Relaxed structures from a DFT study of these cases:
- Al on In's site with added H near the interface of amorphous HfO2 on amorphous In3GaZn2O8
- Al on In's site near the interface of amorphous HfO2 on amorphous In3GaZn2O8

They can include metastable forms and reference structures, such as a clean host or a free molecule. Learned potentials proposed many of the starting structures, and made any amorphous part.

A periodic cell (AlGa10Hf40In29O160Zn20), relaxed in r2SCAN:
260
Lattice="11 0 0 0 11 0 0 0 26.6804" pbc="T T T"
O 4.343 5.739 0.336
In 1.717 9.254 0.283
O 5.059 0.001 0.526
O 3.471 8.259 0.729
Ga 0.833 4.076 0.759
O 10.501 5.386 0.929
In 9.63 1.826 0.97
Zn 5.038 1.866 1.093
O 0.402 7.777 1.137
O 7.013 5.299 1.447
Zn 6.9 7.396 1.452
O 7.406 9.649 1.49
O 8.85 7.337 1.617
In 9.599 9.388 1.811
O 0.548 2.613 1.918
O 0.679 10.211 1.919
In 1.847 0.963 2.02
O 1.942 5.033 2.01
In 4.845 9.499 1.974
In 3.659 6.497 2.12
Zn 7.203 0.415 2.277
O 3.55 2.161 2.427
Zn 5.913 4.106 2.433
In 8.883 5.259 2.374
Ga 0.737 6.447 2.415
O 9.212 0.407 2.493
O 6.414 2.266 2.517
O 5.375 7.601 2.786
O 9.13 3.202 2.858
O 3.105 10.407 2.94
Zn 3.029 3.797 3.335
O 2.12 7.343 3.289
O 4.611 5.007 3.475
O 5.765 10.71 3.55
O 10.531 5.896 3.689
In 1.518 9.243 3.723
Zn 4.221 0.853 3.834
O 10.238 9.094 3.91
Zn 7.692 2.417 4.005
In 10.96 3.44 4.049
O 0.652 1.312 4.253
O 7.95 5.604 4.312
In 9.927 0.144 4.531
In 5.752 6.545 4.704
In 9.217 7.381 4.685
O 1.868 3.866 4.846
O 7.244 8.091 4.888
O 7.986 0.688 4.984
In 6.598 9.946 5.339
O 3.446 1.353 5.468
O 7.112 3.105 5.738
O 3.793 6.821 5.738
O 9.958 3.72 5.843
O 1.808 9.197 5.766
Ga 8.183 4.625 5.935
In 1.486 1.402 6.222
In 2.486 5.202 6.324
O 4.679 9.701 6.345
O 6.378 5.516 6.401
O 10.682 0.095 6.523
Ga 3.32 8.411 6.532
O 9.898 7.9 6.57
Ga 4.174 0.417 6.89
Zn 5.509 3.61 6.892
In 7.622 1.423 7.038
Zn 0.288 9.205 6.977
O 7.446 10.34 7.208
O 5.526 1.562 7.362
O 3.819 4.238 7.53
O 8.928 5.198 7.563
O 0.838 5.302 7.562
Al 10.498 3.955 7.718
O 2.637 0.398 7.889
O 0.753 2.468 7.91
Ga 9.169 6.98 7.947
O 9.129 2.431 8.043
Zn 6.302 6.088 8.189
O 2.778 8.065 8.275
In 10.326 0.635 8.545
O 7.557 7.517 8.743
O 6.311 4.095 8.811
Zn 1.415 6.642 8.949
O 0.466 9.786 8.859
In 7.02 9.628 9.077
Zn 2.088 2.004 9.32
O 10.436 7.053 9.29
Zn 5.407 1.312 9.378
In 2.591 9.815 9.497
O 7.298 1.256 9.595
In 4.306 4.457 9.592
O 4.963 10.379 9.56
In 8.05 3.422 9.692
O 10.123 4.243 9.689
O 9.028 10.047 9.723
O 5.255 6.45 9.829
O 3.973 2.432 9.864
O 2.629 5.654 10.225
Ga 10.496 8.821 10.254
O 10.423 1.204 10.503
O 2.28 0.475 10.709
Ga 9.83 5.905 10.74
O 1.341 8.043 10.719
In 7.011 7.054 11.006
O 8.039 5.256 11.117
In 3.718 7.231 11.073
O 6.636 9.088 11.149
In 8.488 0.593 11.199
O 1.662 2.976 11.177
O 9.162 7.66 11.323
In 10.611 3.044 11.536
Ga 5.146 10.137 11.536
O 3.54 9.187 11.591
O 8.498 2.712 11.71
Zn 0.75 0.394 11.841
In 3.552 1.91 11.899
O 4.065 4.087 12.056
In 2.033 4.799 12.109
O 10.788 9.708 12.075
O 5.442 0.897 12.193
O 10.864 5.231 12.153
O 5.38 6.781 12.521
In 1.331 8.364 12.791
Zn 8.064 4.208 12.876
O 8.053 10.729 13.005
O 10.818 1.536 13.138
In 9.112 8.815 13.081
Ga 4.985 5.117 13.239
O 2.575 6.602 13.19
O 2.611 1.006 13.556
O 5.208 9.871 13.672
O 6.407 4.116 13.77
O 10.695 7.511 13.864
O 1.235 3.946 13.954
Zn 5.855 8.056 13.973
O 7.712 7.714 14.057
Hf 6.366 0.43 14.202
Zn 3.38 10.379 14.328
O 9.197 4.602 14.396
Hf 10.971 5.601 14.371
Zn 9.781 0.739 14.66
Hf 1.186 2.046 14.677
O 2.237 8.781 14.675
O 4.317 5.303 14.98
O 5.199 1.939 15.071
Hf 3.135 6.995 15.339
O 8.087 0.429 15.382
O 0.485 10.957 15.371
Zn 8.284 6.727 15.554
O 10.434 2.44 15.657
Hf 5.822 3.905 15.747
O 4.893 7.987 15.667
O 1.483 5.925 15.832
O 2.461 2.394 16.222
O 9.995 5.963 16.249
O 5.866 10.782 16.18
O 3.119 10.735 16.284
O 7.486 2.805 16.356
Hf 9.251 3.875 16.422
O 6.952 5.457 16.37
Hf 1.365 9.753 16.661
Hf 4.347 1.224 16.839
O 7.641 7.953 17.041
Hf 5.811 8.948 17.197
Hf 7.789 0.92 17.308
O 4.677 3.412 17.332
O 2.506 7.838 17.287
O 10.802 8.301 17.37
O 0.132 4.122 17.591
Hf 0.648 6.432 17.658
O 9.482 10.692 17.657
Hf 2.011 3.325 17.91
O 9.236 2.085 18.247
O 8.619 4.654 18.213
O 5.947 1.285 18.316
Hf 7.072 6.029 18.341
Hf 9.042 8.815 18.331
O 5.306 7.397 18.422
O 4.492 9.91 18.525
O 7.227 10.034 18.522
O 1.291 10.682 18.468
O 3.363 1.896 18.673
O 2.186 5.19 18.717
O 0.889 2.144 19.122
Hf 10.482 0.571 19.229
O 5.976 4.828 19.346
Hf 5.24 3.008 19.439
Hf 10.044 3.685 19.431
Hf 3.597 8.155 19.359
O 10.676 5.88 19.504
O 8.341 7.196 19.488
O 1.482 7.725 19.738
O 10.012 9.49 19.996
Hf 5.907 10.71 20.038
Hf 2.502 0.678 20.084
O 6.824 2.444 20.509
Hf 1.524 5.785 20.642
O 4.516 1.042 20.727
O 9.823 1.948 20.709
O 8.714 4.507 20.738
O 3.621 6.59 20.656
O 2.718 9.71 20.732
O 5.09 9.05 20.915
O 0.637 0.189 21.005
O 0.486 3.997 21.038
O 4.282 3.694 21.138
Hf 9.292 6.355 21.139
Hf 0.702 9.079 21.194
O 7.337 10.668 21.394
O 2.297 1.927 21.716
O 0.098 6.985 21.885
Hf 7.49 3.482 22
Hf 0.315 2.149 22.084
O 8.028 7.618 22.098
Hf 4.395 5.495 22.212
O 6.41 5.202 22.389
O 2.258 5.641 22.539
Hf 3.909 9.135 22.59
Hf 4.148 2.151 22.652
Hf 8.205 9.531 22.674
O 1.963 8.565 22.825
O 10.221 9.406 22.802
O 4.189 0.034 23.12
O 8.858 5.372 23.091
O 6.188 2.357 23.26
O 8.898 2.61 23.284
O 4.803 7.366 23.276
O 4.036 4.056 23.626
O 0.602 0.673 23.734
O 0.436 3.252 23.819
Hf 7.259 6.587 23.808
Hf 1.351 6.868 23.832
O 7.269 8.649 24.274
O 8.613 10.917 24.268
Hf 9.725 4.204 24.548
O 3.213 1.841 24.567
Hf 7.524 1.704 24.689
Hf 10.508 10.247 24.7
O 6.129 0.19 24.937
O 10.931 5.91 24.917
O 3.75 9.197 24.861
O 5.757 5.79 25.007
O 2.804 6.302 25.057
Hf 4.12 0.118 25.269
Hf 1.171 1.893 25.279
O 0.583 8.503 25.252
O 8.039 3.512 25.495
O 8.4 6.266 25.507
Hf 3.862 4.311 25.6
Hf 4.487 7.381 25.598
Hf 7.277 9.887 26.088
O 10.84 0.564 26.211
O 10.592 3.122 26.204
O 9.284 9.143 26.234
O 2.165 3.514 26.289
Zn 6.769 4.699 26.315
O 5.291 3.152 26.378
Hf 10.029 7.108 26.368
O 2.38 0.31 26.519
O 6.044 8.28 26.572
O 7.929 0.964 26.655

A periodic cell (AlGa10Hf40In29O160Zn20), relaxed in r2SCAN:
260
Lattice="11 0 0 0 11 0 0 0 26.6804" pbc="T T T"
O 7.942 0.978 0.006
O 4.348 5.758 0.347
In 1.727 9.293 0.311
O 5.052 0.028 0.554
Ga 0.855 4.102 0.756
O 3.476 8.283 0.758
O 10.524 5.411 0.931
In 9.655 1.837 0.984
Zn 5.013 1.895 1.098
O 0.417 7.803 1.165
Zn 6.928 7.442 1.45
O 7.004 5.329 1.453
O 7.448 9.655 1.488
O 8.877 7.361 1.657
In 9.643 9.412 1.847
O 0.556 2.66 1.927
O 1.956 5.057 2.026
In 4.845 9.531 1.999
O 0.722 10.221 1.977
In 1.829 0.994 2.138
In 3.673 6.519 2.133
Zn 7.223 0.44 2.218
In 8.886 5.278 2.342
O 3.542 2.201 2.446
Zn 5.909 4.129 2.444
Ga 0.754 6.469 2.435
O 9.245 0.426 2.533
O 6.405 2.287 2.512
O 9.129 3.229 2.833
O 5.397 7.627 2.77
O 3.134 10.436 3.02
Zn 3.024 3.821 3.382
O 2.134 7.334 3.354
O 4.613 5.035 3.506
O 5.805 10.749 3.543
O 10.545 5.875 3.699
Zn 4.28 0.909 3.842
In 1.586 9.248 3.825
Zn 7.723 2.39 3.966
In 10.952 3.508 4.025
O 10.315 9.11 3.963
O 0.7 1.383 4.223
O 7.961 5.635 4.281
In 10.006 0.164 4.596
In 5.838 6.589 4.664
In 9.246 7.401 4.678
O 7.289 8.144 4.844
O 1.848 3.969 4.905
O 8.029 0.685 4.987
In 6.65 9.985 5.338
O 3.462 1.543 5.423
O 7.064 3.101 5.673
O 4.019 6.984 5.747
O 9.867 3.59 5.813
Ga 8.145 4.621 5.875
O 1.933 9.214 5.878
In 1.468 1.691 6.216
In 2.619 5.418 6.233
O 4.735 9.896 6.336
O 6.428 5.518 6.376
O 10.761 0.349 6.545
O 9.76 7.954 6.598
Ga 3.502 8.509 6.61
Ga 4.146 0.59 6.832
Zn 5.487 3.633 6.849
In 7.595 1.442 6.974
Zn 0.582 8.485 7.064
O 1.24 6.553 7.203
O 7.503 10.361 7.25
O 5.537 1.626 7.405
O 3.828 4.343 7.493
O 8.983 5.155 7.485
Al 10.184 3.677 7.731
O 2.603 0.659 7.848
O 0.849 2.95 7.814
Ga 9.086 6.948 7.942
O 9.075 2.288 8.098
Zn 6.308 6.058 8.164
In 10.197 0.248 8.506
O 3.25 8.308 8.461
O 7.509 7.504 8.743
O 6.34 4.045 8.785
O 0.533 9.549 8.816
Zn 1.299 6.518 9.086
In 6.974 9.632 9.095
Zn 1.992 2.203 9.301
O 10.33 6.912 9.301
In 2.64 10.098 9.348
Zn 5.411 1.324 9.419
In 4.348 4.424 9.589
O 4.905 10.435 9.61
O 7.287 1.149 9.696
O 10.014 4.158 9.672
O 9.043 9.905 9.745
In 7.97 3.306 9.798
O 5.296 6.373 9.799
O 3.955 2.436 9.856
O 2.656 5.601 10.145
Ga 10.527 8.664 10.286
O 10.433 1.136 10.382
In 3.658 7.445 10.471
O 2.235 0.562 10.689
O 1.27 7.759 10.749
Ga 9.736 5.82 10.777
O 1.641 3.032 11.129
In 6.959 7.022 11.091
O 6.534 9.053 11.104
In 8.556 0.515 11.239
O 7.961 5.188 11.158
O 9.118 7.594 11.355
In 10.614 2.985 11.529
O 3.427 9.147 11.588
Ga 5.066 10.108 11.591
Zn 0.729 0.329 11.809
O 8.515 2.637 11.772
In 3.528 1.927 11.902
O 10.841 9.614 12.025
O 4.042 4.077 12.054
In 2.036 4.849 12.072
O 10.837 5.166 12.131
O 5.398 0.88 12.219
O 5.292 6.793 12.499
In 1.418 8.311 12.781
Zn 8.102 4.17 12.937
O 8.062 10.633 13.01
O 10.806 1.461 13.104
In 9.149 8.749 13.118
Ga 4.984 5.127 13.209
O 2.249 6.444 13.446
O 2.6 0.975 13.538
O 6.401 4.109 13.75
O 5.181 9.834 13.652
O 1.226 3.872 13.914
O 10.709 7.521 13.897
O 7.683 7.662 14.035
Zn 5.814 8.003 13.972
Hf 6.35 0.4 14.202
O 9.258 4.616 14.403
Hf 0.081 5.611 14.38
Zn 3.369 10.362 14.351
Zn 9.781 0.699 14.675
Hf 1.183 2.015 14.667
O 2.264 8.752 14.698
O 4.334 5.293 14.967
O 5.215 1.924 15.068
O 8.07 0.43 15.373
Hf 3.115 6.941 15.386
O 0.474 10.912 15.362
Zn 8.314 6.703 15.534
O 10.427 2.404 15.65
Hf 5.833 3.901 15.731
O 4.882 7.959 15.68
O 1.527 5.802 15.95
O 2.455 2.38 16.21
O 5.841 10.752 16.158
O 7.508 2.809 16.35
O 10.039 5.966 16.251
O 3.104 10.738 16.295
Hf 9.279 3.878 16.411
O 6.968 5.447 16.361
Hf 1.363 9.732 16.668
Hf 4.346 1.222 16.832
O 7.65 7.938 17.034
Hf 5.812 8.925 17.19
Hf 7.797 0.927 17.306
O 4.685 3.402 17.316
O 2.493 7.822 17.31
O 10.802 8.295 17.386
O 0.116 4.09 17.612
Hf 0.64 6.426 17.695
O 9.486 10.687 17.654
Hf 2.002 3.32 17.899
O 8.629 4.647 18.21
O 5.952 1.28 18.304
O 9.229 2.068 18.272
Hf 7.087 6.018 18.331
Hf 9.036 8.813 18.332
O 5.309 7.386 18.427
O 4.497 9.896 18.524
O 7.228 10.029 18.513
O 1.289 10.67 18.474
O 3.364 1.898 18.668
O 2.182 5.159 18.755
O 0.895 2.131 19.131
Hf 10.482 0.56 19.238
O 5.98 4.819 19.333
Hf 5.241 3.005 19.433
Hf 10.038 3.671 19.445
Hf 3.603 8.146 19.366
O 10.677 5.864 19.525
O 8.347 7.189 19.49
O 1.482 7.71 19.753
O 10.011 9.487 20.003
Hf 5.909 10.701 20.032
Hf 2.504 0.676 20.081
O 6.823 2.442 20.512
O 4.52 1.036 20.722
O 9.828 1.938 20.726
O 8.711 4.507 20.749
Hf 1.528 5.77 20.661
O 3.628 6.584 20.667
O 2.722 9.706 20.733
O 5.094 9.045 20.918
O 0.644 0.182 21.014
O 4.3 3.692 21.146
O 0.483 3.987 21.058
Hf 9.294 6.354 21.15
Hf 0.708 9.075 21.198
O 7.34 10.663 21.389
O 2.308 1.922 21.72
O 0.102 6.984 21.901
Hf 7.487 3.478 22.006
Hf 0.326 2.142 22.094
O 8.036 7.627 22.105
Hf 4.408 5.497 22.219
O 6.422 5.207 22.4
O 2.268 5.64 22.555
Hf 3.917 9.14 22.594
Hf 4.156 2.148 22.655
Hf 8.217 9.541 22.676
O 1.97 8.57 22.833
O 10.231 9.412 22.815
O 4.211 0.036 23.13
O 8.87 5.384 23.111
O 6.197 2.356 23.276
O 8.9 2.615 23.295
O 4.81 7.374 23.286
O 4.048 4.057 23.633
O 0.618 0.674 23.754
O 0.448 3.247 23.829
Hf 7.273 6.598 23.82
Hf 1.362 6.876 23.84
O 7.285 8.661 24.278
O 8.622 10.927 24.286
Hf 9.748 4.202 24.549
O 3.225 1.842 24.572
Hf 7.531 1.719 24.708
Hf 10.522 10.25 24.712
O 10.941 5.918 24.924
O 3.753 9.205 24.873
O 6.142 0.203 24.967
O 5.767 5.804 25.017
O 2.816 6.311 25.067
Hf 4.13 0.124 25.283
Hf 1.193 1.889 25.302
O 0.6 8.508 25.273
O 8.058 3.528 25.509
O 8.409 6.309 25.531
Hf 3.875 4.33 25.602
Hf 4.494 7.396 25.611
Hf 7.307 9.89 26.088
O 10.851 0.563 26.233
O 10.611 3.131 26.213
O 9.309 9.154 26.248
O 2.182 3.531 26.291
Zn 6.78 4.713 26.323
O 5.305 3.17 26.382
Hf 10.055 7.128 26.373
O 2.39 0.326 26.528
O 6.053 8.307 26.57

A periodic cell (AlGa10Hf40In29O160Zn20), relaxed in HSE06:
260
Lattice="11 0 0 0 11 0 0 0 26.6804" pbc="T T T"
O 4.35 5.773 0.342
In 1.721 9.237 0.283
O 5.042 0.029 0.55
O 3.484 8.286 0.738
Ga 0.847 4.077 0.756
O 10.518 5.39 0.938
In 9.653 1.821 0.968
Zn 5.064 1.896 1.095
O 0.416 7.778 1.135
Zn 6.916 7.418 1.449
O 7.037 5.325 1.456
O 7.446 9.649 1.476
O 8.873 7.354 1.608
In 9.622 9.398 1.819
O 0.603 2.59 1.917
O 0.708 10.201 1.931
In 1.901 0.934 1.956
O 1.95 5.058 1.988
In 4.849 9.523 1.976
In 3.668 6.527 2.113
Zn 7.222 0.434 2.221
O 3.558 2.163 2.409
In 8.905 5.278 2.371
Ga 0.743 6.457 2.419
O 9.236 0.414 2.508
O 6.433 2.295 2.531
Zn 5.943 4.139 2.453
O 9.165 3.215 2.796
O 5.378 7.633 2.791
O 3.118 10.412 2.964
Zn 3.046 3.816 3.284
O 2.129 7.359 3.283
O 4.618 5.047 3.469
O 5.802 10.729 3.527
O 10.518 5.95 3.684
In 1.54 9.248 3.742
Zn 4.251 0.874 3.813
O 10.256 9.103 3.927
Zn 7.754 2.412 3.992
In 0.003 3.373 3.973
O 0.652 1.285 4.292
O 7.94 5.632 4.287
In 9.941 0.126 4.559
In 5.752 6.585 4.687
In 9.235 7.393 4.703
O 1.861 3.934 4.77
O 7.263 8.108 4.903
O 8.024 0.699 5.008
In 6.644 9.975 5.314
O 3.472 1.427 5.435
O 7.076 3.102 5.709
O 9.851 3.569 5.672
O 3.799 6.862 5.776
O 1.824 9.19 5.798
Ga 8.102 4.636 5.877
In 1.509 1.32 6.215
O 4.706 9.799 6.246
In 2.511 5.199 6.276
O 6.358 5.535 6.37
Ga 3.391 8.49 6.525
O 10.694 0.037 6.565
O 9.895 7.855 6.604
Ga 4.252 0.511 6.83
Zn 5.498 3.637 6.91
In 7.635 1.46 7.042
Zn 0.301 9.146 7.038
O 7.418 10.388 7.217
O 0.725 5.077 7.317
O 5.561 1.635 7.391
Al 10.416 3.765 7.409
O 8.952 5.129 7.47
O 3.823 4.319 7.554
O 2.712 0.51 7.821
O 0.732 2.409 7.857
O 9.163 2.458 8.021
Ga 9.141 6.907 7.96
Zn 6.241 6.102 8.168
O 3.068 8.328 8.334
In 10.347 0.582 8.58
O 7.527 7.488 8.719
O 6.349 4.141 8.836
O 0.574 9.76 8.921
Zn 0.814 5.57 9.146
In 7.082 9.622 9.074
O 10.382 6.986 9.313
Zn 5.474 1.372 9.426
Zn 2.029 2.156 9.367
In 2.743 10.121 9.402
O 5.025 10.466 9.532
O 7.37 1.361 9.596
In 4.342 4.443 9.644
In 8.123 3.492 9.694
O 9.086 10.071 9.699
O 10.196 4.352 9.807
O 5.123 6.453 9.782
O 3.976 2.449 9.873
O 2.487 5.481 10.102
In 3.277 7.403 10.225
Ga 10.588 8.766 10.279
O 10.436 1.272 10.497
O 2.256 0.595 10.713
Ga 9.742 5.992 10.913
O 1.229 7.795 10.876
In 6.85 7.05 11.015
O 7.977 5.309 11.145
O 6.623 9.09 11.085
In 8.518 0.653 11.191
O 1.659 3.051 11.201
O 9.121 7.728 11.336
O 3.508 9.125 11.367
Ga 5.109 10.082 11.515
In 10.634 3.087 11.639
O 8.536 2.779 11.705
Zn 0.732 0.399 11.848
In 3.555 1.938 11.918
O 4.069 4.133 12.043
O 10.837 9.694 12.07
O 5.401 0.869 12.162
In 2.066 4.86 12.153
O 10.856 5.263 12.227
O 5.468 6.771 12.596
Zn 8.082 4.23 12.924
In 1.337 8.32 12.857
O 8.039 10.763 12.953
In 9.124 8.859 13.087
O 10.81 1.531 13.158
Ga 5.026 5.137 13.233
O 2.263 6.474 13.484
O 2.612 1.014 13.553
O 5.161 9.856 13.617
O 6.401 4.056 13.753
O 10.656 7.556 13.933
O 1.227 3.906 13.953
Zn 5.853 8.049 13.998
Hf 6.354 0.4 14.181
O 7.736 7.924 14.207
O 9.244 4.667 14.414
Hf 0.073 5.652 14.412
Zn 3.373 10.386 14.363
Zn 9.784 0.76 14.716
Hf 1.193 2.037 14.697
O 2.257 8.775 14.709
O 4.356 5.302 14.981
O 5.226 1.921 15.064
O 8.069 0.419 15.37
Hf 3.125 6.952 15.398
O 0.49 10.961 15.391
Zn 8.346 6.766 15.555
O 10.435 2.452 15.676
Hf 5.859 3.899 15.736
O 4.877 7.979 15.688
O 1.531 5.833 15.973
O 2.469 2.408 16.235
O 5.846 10.758 16.161
O 10.045 5.984 16.283
O 3.108 10.758 16.309
O 7.52 2.801 16.357
Hf 9.264 3.913 16.421
O 7.018 5.438 16.353
Hf 1.369 9.751 16.679
Hf 4.358 1.241 16.834
O 7.634 7.919 17.099
Hf 5.809 8.934 17.2
Hf 7.794 0.921 17.304
O 4.729 3.382 17.315
O 2.491 7.844 17.319
O 10.801 8.31 17.407
O 0.106 4.103 17.635
Hf 0.644 6.444 17.715
O 9.476 10.685 17.667
Hf 1.979 3.324 17.919
O 8.626 4.647 18.228
O 5.953 1.272 18.317
O 9.224 2.058 18.29
Hf 7.092 6.025 18.334
O 5.299 7.385 18.427
Hf 9.033 8.816 18.353
O 4.5 9.889 18.536
O 7.224 10.032 18.519
O 1.287 10.68 18.484
O 3.366 1.923 18.681
O 2.179 5.161 18.765
O 0.89 2.128 19.143
Hf 10.476 0.56 19.247
O 5.976 4.821 19.321
Hf 5.248 3.006 19.436
Hf 3.61 8.14 19.377
Hf 10.03 3.666 19.452
O 10.678 5.868 19.542
O 8.35 7.183 19.51
O 1.483 7.706 19.76
O 10.011 9.495 20.014
Hf 5.899 10.697 20.032
Hf 2.501 0.679 20.076
O 6.815 2.443 20.527
O 4.513 1.029 20.724
O 9.83 1.933 20.735
Hf 1.524 5.771 20.669
O 3.618 6.578 20.68
O 2.716 9.706 20.738
O 8.708 4.499 20.757
O 5.081 9.036 20.918
O 0.648 0.184 21.013
O 0.48 3.986 21.058
O 4.312 3.689 21.158
Hf 9.298 6.342 21.154
Hf 0.71 9.076 21.2
O 7.326 10.638 21.392
O 2.311 1.922 21.718
O 0.104 6.98 21.91
Hf 7.478 3.482 22.014
Hf 0.332 2.142 22.084
O 8.047 7.615 22.118
Hf 4.397 5.489 22.231
O 6.414 5.211 22.405
O 2.263 5.631 22.562
Hf 3.91 9.136 22.591
Hf 4.157 2.142 22.653
Hf 8.214 9.53 22.678
O 1.967 8.561 22.829
O 10.227 9.411 22.814
O 4.216 0.029 23.13
O 8.858 5.365 23.105
O 6.192 2.354 23.285
O 8.878 2.618 23.308
O 4.802 7.372 23.288
O 4.042 4.045 23.642
O 0.609 0.673 23.74
O 0.423 3.239 23.829
Hf 7.27 6.587 23.813
Hf 1.355 6.871 23.837
O 7.288 8.646 24.281
O 8.617 10.914 24.281
O 3.213 1.819 24.57
Hf 9.724 4.207 24.562
Hf 7.53 1.711 24.703
Hf 10.52 10.249 24.703
O 10.939 5.912 24.925
O 3.751 9.202 24.862
O 6.142 0.192 24.968
O 5.764 5.804 25.016
O 2.818 6.311 25.065
Hf 4.133 0.114 25.274
Hf 1.179 1.902 25.271
O 0.599 8.508 25.258
O 8.054 3.507 25.523
O 8.416 6.26 25.511
Hf 3.866 4.343 25.607
Hf 4.498 7.397 25.597
Hf 7.312 9.881 26.08
O 10.852 0.575 26.211
O 10.608 3.126 26.222
O 9.314 9.146 26.236
O 2.177 3.517 26.285
Zn 6.782 4.711 26.325
O 5.292 3.194 26.397
Hf 10.038 7.109 26.378
O 2.382 0.288 26.524
O 6.05 8.304 26.572
O 7.946 0.964 26.675
